Relaxed structures: Immm CsS(101) on P42/mnm MgH2(110)

3 cells of CsS(101) on 6 of MgH2(110), with [11-1] along [1-10]; the film is strained by +0.7% and −0.3% in the plane and +0.0% along its normal. The learned potential PET-MAD placed the film on the substrate, for up to three pairs of terminations. DFT then relaxed up to 6 Å on each side of the interface, with the rest of the substrate held and the rest of the film rigid, and the same atoms of each slab alone.

The interface (30 Cs, 144 H, 72 Mg and 30 S atoms), relaxed in r2SCAN+rVV10:
276
Lattice="0 6.3181 0 -17.9261 0 0 0 0 53.76" pbc="T T F"
H -17.915 6.309 6.689
H -14.927 6.309 6.689
H -11.939 6.309 6.689
H -8.951 6.309 6.689
H -5.964 6.309 6.689
H -2.976 6.309 6.689
Mg -16.422 6.31 7.786
Mg -13.435 6.31 7.786
Mg -10.447 6.31 7.786
Mg -7.459 6.31 7.786
Mg -4.472 6.31 7.786
Mg -1.484 6.31 7.786
H -16.429 1.965 7.921
H -13.441 1.965 7.921
H -10.453 1.965 7.921
H -7.466 1.965 7.921
H -4.478 1.965 7.921
H -1.49 1.965 7.921
H -16.429 4.335 7.9
H -13.441 4.335 7.9
H -10.454 4.335 7.9
H -7.466 4.335 7.9
H -4.478 4.335 7.9
H -1.491 4.335 7.9
Mg -17.922 3.152 8.147
Mg -14.934 3.152 8.147
Mg -11.946 3.152 8.147
Mg -8.959 3.152 8.147
Mg -5.971 3.152 8.147
Mg -2.983 3.152 8.147
H -14.938 6.309 9.203
H -11.95 6.309 9.203
H -8.962 6.309 9.203
H -5.975 6.309 9.203
H -2.987 6.309 9.203
H 0.001 6.309 9.203
H -14.937 3.158 9.99
H -11.949 3.158 9.99
H -8.962 3.158 9.99
H -5.974 3.158 9.99
H -2.986 3.158 9.99
H 0.001 3.158 9.99
Mg -17.924 6.312 11.118
Mg -14.937 6.312 11.118
Mg -11.949 6.312 11.118
Mg -8.961 6.312 11.118
Mg -5.973 6.312 11.118
Mg -2.986 6.312 11.118
H -16.431 1.239 11.186
H -13.444 1.239 11.186
H -10.456 1.239 11.186
H -7.468 1.239 11.186
H -4.481 1.239 11.186
H -1.493 1.239 11.186
Mg -16.432 3.153 11.225
Mg -13.445 3.153 11.225
Mg -10.457 3.153 11.225
Mg -7.469 3.153 11.225
Mg -4.482 3.153 11.225
Mg -1.494 3.153 11.225
H -16.432 5.068 11.193
H -13.444 5.068 11.193
H -10.456 5.068 11.193
H -7.468 5.068 11.193
H -4.481 5.068 11.193
H -1.493 5.068 11.193
H -14.938 3.159 12.402
H -11.951 3.159 12.402
H -8.963 3.159 12.402
H -5.975 3.159 12.402
H -2.988 3.159 12.402
H 0 3.159 12.402
H -14.938 0 13.095
H -11.951 0 13.095
H -8.963 0 13.095
H -5.975 0 13.095
H -2.988 0 13.095
H 0 0 13.095
Mg -16.432 0 14.328
Mg -13.445 0 14.328
Mg -10.457 0 14.328
Mg -7.469 0 14.328
Mg -4.481 0 14.328
Mg -1.494 0 14.328
H -16.432 1.926 14.328
H -13.445 1.926 14.328
H -10.457 1.926 14.328
H -7.469 1.926 14.328
H -4.481 1.926 14.328
H -1.494 1.926 14.328
Mg -14.938 3.159 14.328
Mg -11.951 3.159 14.328
Mg -8.963 3.159 14.328
Mg -5.975 3.159 14.328
Mg -2.988 3.159 14.328
Mg 0 3.159 14.328
H -16.432 4.392 14.328
H -13.445 4.392 14.328
H -10.457 4.392 14.328
H -7.469 4.392 14.328
H -4.481 4.392 14.328
H -1.494 4.392 14.328
H -14.938 0 15.561
H -11.951 0 15.561
H -8.963 0 15.561
H -5.975 0 15.561
H -2.988 0 15.561
H 0 0 15.561
H -14.938 3.159 16.254
H -11.951 3.159 16.254
H -8.963 3.159 16.254
H -5.975 3.159 16.254
H -2.988 3.159 16.254
H 0 3.159 16.254
Mg -14.938 0 17.487
Mg -11.951 0 17.487
Mg -8.963 0 17.487
Mg -5.975 0 17.487
Mg -2.988 0 17.487
Mg 0 0 17.487
H -16.432 1.233 17.487
H -13.445 1.233 17.487
H -10.457 1.233 17.487
H -7.469 1.233 17.487
H -4.481 1.233 17.487
H -1.494 1.233 17.487
Mg -16.432 3.159 17.487
Mg -13.445 3.159 17.487
Mg -10.457 3.159 17.487
Mg -7.469 3.159 17.487
Mg -4.481 3.159 17.487
Mg -1.494 3.159 17.487
H -16.432 5.085 17.487
H -13.445 5.085 17.487
H -10.457 5.085 17.487
H -7.469 5.085 17.487
H -4.481 5.085 17.487
H -1.494 5.085 17.487
H -14.938 3.159 18.72
H -11.951 3.159 18.72
H -8.963 3.159 18.72
H -5.975 3.159 18.72
H -2.988 3.159 18.72
H 0 3.159 18.72
H -14.938 0 19.413
H -11.951 0 19.413
H -8.963 0 19.413
H -5.975 0 19.413
H -2.988 0 19.413
H 0 0 19.413
Mg -13.447 0.001 20.558
Mg -10.447 0.005 20.566
Mg -1.48 0.001 20.643
H -16.426 1.909 20.632
H -13.429 1.917 20.625
H -10.456 1.922 20.638
H -4.48 1.924 20.649
H -1.5 1.919 20.639
H -10.468 4.409 20.622
H -7.472 4.409 20.646
H -4.467 4.406 20.647
Mg -7.436 0.01 20.674
Mg -4.499 0.006 20.659
H -7.476 1.93 20.67
Mg -14.936 3.141 20.684
Mg 0 3.144 20.698
Mg -11.947 3.163 20.686
Mg -8.967 3.176 20.676
Mg -5.966 3.172 20.691
Mg -2.987 3.158 20.69
H -16.423 4.392 20.672
H -13.447 4.399 20.652
H -1.49 4.397 20.672
Mg -16.459 6.31 20.661
H -14.89 0.04 21.806
H -11.946 0 21.814
H -9.002 6.303 21.838
H -2.981 0.022 21.858
H -0.015 0.034 21.976
H -5.961 6.316 21.996
H -17.924 3.076 22.608
H -14.906 3.063 22.614
H -2.993 3.138 22.638
H -11.937 3.161 22.609
H -9.018 3.232 22.595
H -5.944 3.209 22.595
Mg -11.937 0.025 23.633
H -16.366 5.024 23.611
Mg -14.947 6.266 23.624
Mg -8.945 0.074 23.668
Mg -2.987 6.294 23.686
H -7.5 1.262 23.777
Mg -7.471 3.198 23.824
H -10.476 1.238 23.947
Mg -13.444 3.113 23.929
Mg -1.483 3.149 23.919
H -13.438 5.124 23.934
H -1.505 5.082 23.904
H -16.346 1.143 23.99
H -13.429 1.162 23.963
H -4.426 1.223 24.003
Mg -16.42 3.127 23.982
Mg -10.47 3.209 24.049
Mg -4.478 3.171 24.036
H -4.45 5.134 24.016
H -10.452 5.188 24.002
H -7.536 5.17 24.016
Mg -17.873 6.197 24.041
Mg -5.981 0.071 24.146
H -1.53 1.148 24.136
H -8.909 3.139 25.057
H -0.002 3.064 25.099
H -14.913 3.201 25.146
H -6.045 3.181 25.065
H -12.011 3.307 25.082
H -2.946 3.236 25.16
S -17.043 5.973 26.458
S -6.371 0.081 26.692
Cs -13.446 5.095 27.078
Cs -1.585 1.714 27.233
Cs -7.571 3.247 27.5
S -4.916 1.265 27.646
S -0.361 4.976 27.839
S -12.531 1.971 28.009
S -10.856 3.235 28.044
Cs -15.902 2.417 28.272
Cs -3.856 4.515 28.26
Cs -9.8 0.105 28.543
Cs -5.882 0.933 30.902
Cs -11.901 3.047 31.147
Cs -17.829 5.186 31.124
S -9.18 1.069 31.792
S -16.899 1.994 31.8
S -15.155 3.175 31.792
S -4.948 4.1 31.8
S -3.204 5.281 31.792
S -10.924 6.206 31.8
Cs -14.236 0.051 32.969
Cs -2.286 2.157 32.969
Cs -8.261 4.263 32.969
Cs -10.35 0.904 35.067
Cs -16.325 3.01 35.067
Cs -4.374 5.116 35.067
S -13.66 1.068 36.234
S -3.454 1.993 36.242
S -1.71 3.174 36.234
S -9.429 4.099 36.242
S -7.685 5.28 36.234
S -15.404 6.205 36.242
Cs -0.791 0.05 37.411
Cs -6.766 2.156 37.411
Cs -12.742 4.262 37.411
Cs -14.83 0.903 39.509
Cs -2.88 3.009 39.509
Cs -8.855 5.115 39.509
S -0.215 1.067 40.676
S -7.934 1.992 40.684
S -6.19 3.173 40.676
S -13.91 4.098 40.684
S -12.166 5.279 40.676
S -1.959 6.204 40.684
Cs -5.266 0.045 41.855
Cs -11.241 2.151 41.855
Cs -17.216 4.257 41.855
Cs -1.351 0.86 43.96
Cs -7.327 2.966 43.96
Cs -13.302 5.072 43.96
S -4.67 1.042 45.113
S -12.373 1.926 45.111
S -10.645 3.148 45.113
S -0.422 4.032 45.111
S -16.62 5.254 45.113
S -6.398 6.138 45.111
Cs -9.752 0.065 46.225
Cs -15.727 2.171 46.225
Cs -3.776 4.277 46.225

The strained slab of Immm CsS(101) alone (30 Cs and 30 S atoms), relaxed in r2SCAN+rVV10:
60
Lattice="0 6.3181 0 -17.9261 0 0 0 0 33.6" pbc="T T F"
Cs -1.395 1.096 6.816
Cs -7.376 3.203 6.819
Cs -13.35 5.307 6.817
S -6.487 0.116 7.922
S -4.757 1.333 7.909
S -12.465 2.221 7.926
S -10.731 3.436 7.913
S -0.511 4.328 7.922
S -16.707 5.544 7.917
Cs -9.792 0.303 9.07
Cs -15.772 2.406 9.07
Cs -3.822 4.515 9.068
Cs -5.864 1.087 11.182
Cs -11.84 3.196 11.187
Cs -17.815 5.299 11.185
S -10.923 0.065 12.358
S -9.179 1.246 12.35
S -16.899 2.171 12.358
S -15.155 3.352 12.35
S -4.948 4.277 12.358
S -3.204 5.458 12.35
Cs -14.236 0.228 13.528
Cs -2.285 2.334 13.528
Cs -8.261 4.44 13.528
Cs -10.349 1.081 15.625
Cs -16.325 3.187 15.625
Cs -4.374 5.293 15.625
S -15.404 0.064 16.8
S -13.66 1.245 16.793
S -3.453 2.17 16.8
S -1.709 3.35 16.793
S -9.429 4.276 16.8
S -7.685 5.457 16.793
Cs -0.791 0.227 17.97
Cs -6.766 2.333 17.97
Cs -12.741 4.439 17.97
Cs -14.83 1.08 20.067
Cs -2.879 3.186 20.067
Cs -8.855 5.292 20.067
S -1.959 0.063 21.242
S -0.215 1.244 21.235
S -7.934 2.169 21.242
S -6.19 3.349 21.235
S -13.909 4.275 21.242
S -12.165 5.456 21.235
Cs -5.265 0.221 22.414
Cs -11.241 2.327 22.414
Cs -17.216 4.433 22.414
Cs -1.351 1.037 24.519
Cs -7.326 3.143 24.519
Cs -13.302 5.249 24.519
S -4.669 1.219 25.671
S -12.373 2.103 25.669
S -10.645 3.325 25.671
S -0.422 4.209 25.669
S -16.62 5.431 25.671
S -6.397 6.315 25.669
Cs -9.751 0.242 26.784
Cs -15.727 2.348 26.784
Cs -3.776 4.454 26.784
